Relaxed structures: amorphous Si60B40 oxynitride with 22% N

A learned potential made each cell by melting and quenching, and DFT then relaxed it at 0 K.

A cell of the glass, with its volume free (B15N13O47Si22), relaxed in r2SCAN+rVV10:
97
Lattice="10.5223 0 0 0 10.5223 0 0 0 10.5223" pbc="T T T"
O 2.365 4.003 0.006
B 7.05 6.649 0.03
B 3.735 3.983 0.093
Si 5.796 3.378 0.204
B 0.3 8.918 0.43
N 9.638 9.646 0.703
B 5.729 7.632 0.823
N 4.723 4.5 1.049
O 3.07 10.017 0.966
N 4.814 8.627 1.115
O 6.091 2.138 1.22
Si 0.875 6.532 1.235
N 6.502 6.534 1.414
Si 9.868 4.222 1.522
O 0.821 8.124 1.479
O 9.972 5.853 1.731
B 3.794 9.235 1.912
O 8.524 0.799 2.132
O 1.944 5.647 2.145
O 8.628 3.463 2.24
O 0.674 3.603 2.25
Si 5.425 5.502 2.269
Si 9.446 10.007 2.361
B 5.714 2.028 2.537
B 1.829 4.301 2.505
O 4.427 1.861 2.89
Si 8.275 2.093 3.064
O 2.85 3.612 3.121
O 4.47 6.508 3.104
O 0.311 10.373 3.134
B 3.19 2.27 3.243
O 3.554 9.012 3.227
O 8.757 8.874 3.28
O 6.081 4.502 3.415
O 6.701 1.988 3.494
O 2.371 1.292 3.729
Si 3.955 7.662 4.098
Si 1.296 0.268 4.302
O 9.198 1.817 4.326
Si 8.913 8.18 4.736
O 2.596 7.126 4.762
O 7.684 7.115 4.832
Si 6.066 4.216 5.022
O 10.389 7.503 4.963
O 5.137 8.033 5.196
O 1.762 9.508 5.219
O 4.87 3.203 5.513
O 0.627 1.141 5.582
B 9.625 1.884 5.638
O 7.436 3.655 5.691
O 5.767 5.61 5.741
Si 1.274 7.072 5.695
Si 6.352 7.095 5.785
O 1.064 5.475 5.937
N 8.744 9.302 6.007
O 9.934 3.212 6.125
B 3.781 3.57 6.22
N 2.531 2.822 6.397
B 1.992 9.348 6.599
B 8.066 10.462 6.598
N 8.833 1.171 6.711
O 3.501 4.843 6.729
Si 8.587 3.778 6.824
Si 1.901 4.41 6.803
Si 1.733 1.438 6.86
N 1.682 8.018 7.171
B 9.498 8.925 7.202
O 2.44 10.517 7.205
O 6.86 7.327 7.319
O 6.975 10.211 7.437
N 8.693 5.18 7.707
O 9.431 7.717 7.796
O 10.22 9.866 7.864
Si 9.877 0.898 8.1
O 0.733 1.725 8.099
Si 8.175 6.73 8.092
O 1.166 4.379 8.201
O 8.392 3.034 8.379
Si 1.729 7.767 8.995
Si 6.44 10.501 8.958
O 6.636 1.61 9.129
B 7.962 1.902 9.076
O 3.267 8.189 9.347
O 4.904 10.192 9.273
Si 8.548 4.6 9.422
N 9.005 1.036 9.549
O 4.487 3.18 9.721
O 0.896 8.943 9.744
Si 1.07 4.665 9.753
N 8.143 6.291 9.764
N 1.23 6.37 10.006
O 6.124 7.554 10.005
O 7.454 9.821 10.075
O 7.221 3.96 10.256
N 10.022 4.111 10.314
Si 4 9.289 10.272
B 8.707 10.334 10.313

A cell of the glass, with its volume free (B14N14O46Si23), relaxed in r2SCAN+rVV10:
97
Lattice="10.9413 0 0 0 10.9413 0 0 0 10.9413" pbc="T T T"
O 0.332 1.533 0.05
O 10.162 10.361 0.267
Si 3.038 9.159 0.449
O 8.114 6.261 0.637
B 0.044 0.424 0.752
O 10.205 4.544 0.814
B 6.888 3.199 0.917
Si 6.587 5.943 1.095
Si 1.086 7.133 1.074
N 4.564 8.693 1.203
N 1.586 8.777 1.271
Si 9.436 5.829 1.441
O 6.486 4.372 1.479
O 6.669 2.048 1.618
O 10.486 7.056 1.59
O 2.097 6.276 1.981
N 0.588 0.12 2.055
B 0.903 9.645 2.214
O 6.237 6.915 2.331
Si 5.148 8.071 2.702
B 6.063 1.716 2.815
O 8.935 5.425 2.927
O 5.817 0.377 2.985
B 10.735 10.808 3.254
Si 2.62 6.447 3.496
N 0.258 9.42 3.514
O 3.968 7.338 3.555
O 5.913 9.097 3.701
O 9.782 0.64 3.813
O 5.687 2.595 3.788
B 6.412 10.372 3.768
O 2.705 4.9 3.922
Si 9.331 5.7 4.429
O 1.549 7.234 4.435
O 7.464 10.702 4.578
Si 0.359 8.275 4.742
O 10.529 4.722 4.846
O 9.954 7.251 4.792
B 5.106 2.601 5.037
Si 8.72 0.67 5.071
O 3.79 2.913 5.206
Si 2.813 4.181 5.361
O 8.059 6.035 5.403
N 8.271 2.198 5.698
O 1.375 3.698 5.975
B 0.046 4.055 5.965
O 3.019 10.107 5.992
O 5.807 2.335 6.2
O 3.489 5.341 6.253
Si 8.811 7.268 6.253
N 0.382 8.981 6.308
N 9.614 0.368 6.529
B 7.129 2.24 6.507
B 3.951 9.192 6.496
N 8.501 8.801 6.577
N 3.153 8.044 6.949
Si 1.913 9.281 6.948
O 5.209 9.586 6.864
N 10.039 3.727 7.019
Si 9.832 9.677 7.045
Si 9.49 2.01 7.203
Si 3.283 6.43 7.43
O 9.629 6.401 7.367
B 5.343 10.483 7.895
N 7.546 2.107 8.013
Si 9.311 4.939 7.967
O 7.703 4.673 8.181
O 1.945 5.907 8.214
O 4.287 0.226 8.432
O 4.594 6.213 8.366
O 1.85 10.077 8.363
O 10.532 1.779 8.499
N 6.653 10.625 8.544
B 7.513 0.787 8.738
O 10.106 9.692 8.659
Si 2.837 0.174 9.138
O 2.183 1.648 9.117
Si 7.069 3.468 9.059
O 5.499 3.838 9.217
B 6.845 9.468 9.423
O 9.67 5.042 9.546
Si 0.725 2.214 9.566
Si 4.755 5.216 9.629
O 5.753 8.675 9.56
O 8.511 0.689 9.659
Si 1.819 5.234 9.693
N 0.8 3.886 9.894
Si 9.243 10.201 9.91
O 7.972 9.198 10.144
O 3.295 4.794 10.178
O 3.318 8.05 10.176
B 10.511 4.463 10.421
O 7.498 3.162 10.605
O 1.124 6.433 10.567
Si 4.896 7.846 10.635
O 2.978 10.627 10.699
N 5.483 6.249 10.788

A cell of the glass, with its volume free (B15N13O47Si22), relaxed in r2SCAN+rVV10:
97
Lattice="10.7384 0 0 0 10.7384 0 0 0 10.7384" pbc="T T T"
O 0.821 6.108 0.024
Si 4.887 6.866 0.031
O 6.178 5.889 0.307
O 6.791 10.537 0.413
O 6.063 2.831 0.455
O 5.116 8.402 0.547
O 0.405 0.109 0.587
O 3.533 6.18 0.669
Si 8.126 0.591 0.91
O 9.815 7.684 1.014
Si 6.218 9.286 1.296
Si 0.133 6.547 1.426
B 6.523 5.65 1.599
O 9.011 10.174 1.616
O 7.401 8.23 1.678
B 0.77 0.549 1.808
O 4.297 4.04 1.905
Si 3.212 5.228 1.943
O 0.913 1.908 1.963
Si 6.691 3.073 1.952
O 1.819 4.371 2.04
N 7.447 4.615 2.018
Si 8.93 8.613 1.975
N 7.847 1.824 2.058
O 10.106 5.295 2.079
O 1.198 7.263 2.416
O 5.794 6.387 2.483
O 5.699 9.931 2.698
O 3.503 8.641 2.763
Si 1.635 2.991 2.916
B 4.297 3.054 2.892
O 0.828 10.413 2.862
Si 8.834 4.832 2.988
B 8.762 1.968 3.151
O 3.143 2.43 3.24
O 3.245 6.098 3.319
N 5.633 2.91 3.448
Si 2.485 7.552 3.361
N 9.5 8.662 3.591
O 9.355 0.84 3.673
N 9.139 3.274 3.698
Si 4.773 9.065 3.705
B 5.793 6.514 3.845
Si 10.248 10.211 3.8
O 8.623 6.114 3.997
O 0.789 3.15 4.297
O 5.553 7.764 4.314
B 10.21 2.912 4.647
O 6.014 5.449 4.646
Si 9.323 7.39 4.766
Si 5.54 3.906 4.892
N 2.263 8.087 4.98
N 4.144 9.894 5.055
O 3.935 4.052 5.284
O 10.726 6.696 5.303
O 10.712 10.302 5.336
B 2.985 9.208 5.616
O 9.838 2.219 5.758
O 6.468 10.179 5.771
B 5.137 10.578 5.874
Si 1.438 6.967 5.996
N 8.396 8.014 6.049
O 2.327 5.624 6.131
B 3.553 4.979 6.242
Si 10.136 0.725 6.335
O 6.309 3.563 6.302
Si 7.694 9.512 6.629
O 4.807 0.822 6.765
O 2.558 9.606 6.867
O 8.785 10.726 6.929
O 4.587 7.782 6.996
O 0.707 1.025 7.195
N 4.473 5.297 7.315
O 7.144 5.836 7.521
N 1.086 7.752 7.533
Si 6.068 4.606 7.559
Si 8.009 7.213 7.587
B 4.489 6.641 7.814
B 1.66 9.076 7.753
N 7.047 8.641 8.015
B 10.599 7.388 8.089
Si 5.366 8.54 8.3
Si 4.489 0.752 8.353
N 9.434 6.998 8.458
Si 1.445 0.762 8.579
O 2.975 1.216 8.656
O 1.293 9.861 8.811
O 4.74 9.942 8.771
O 6.211 3.894 9.015
O 1.788 4.553 9.037
N 4.802 7.131 9.128
O 5.427 1.687 9.247
O 0.515 1.623 9.582
B 5.893 2.832 9.821
B 1.307 5.275 9.892
B 10.479 0.976 10.47
O 9.115 1.145 10.474
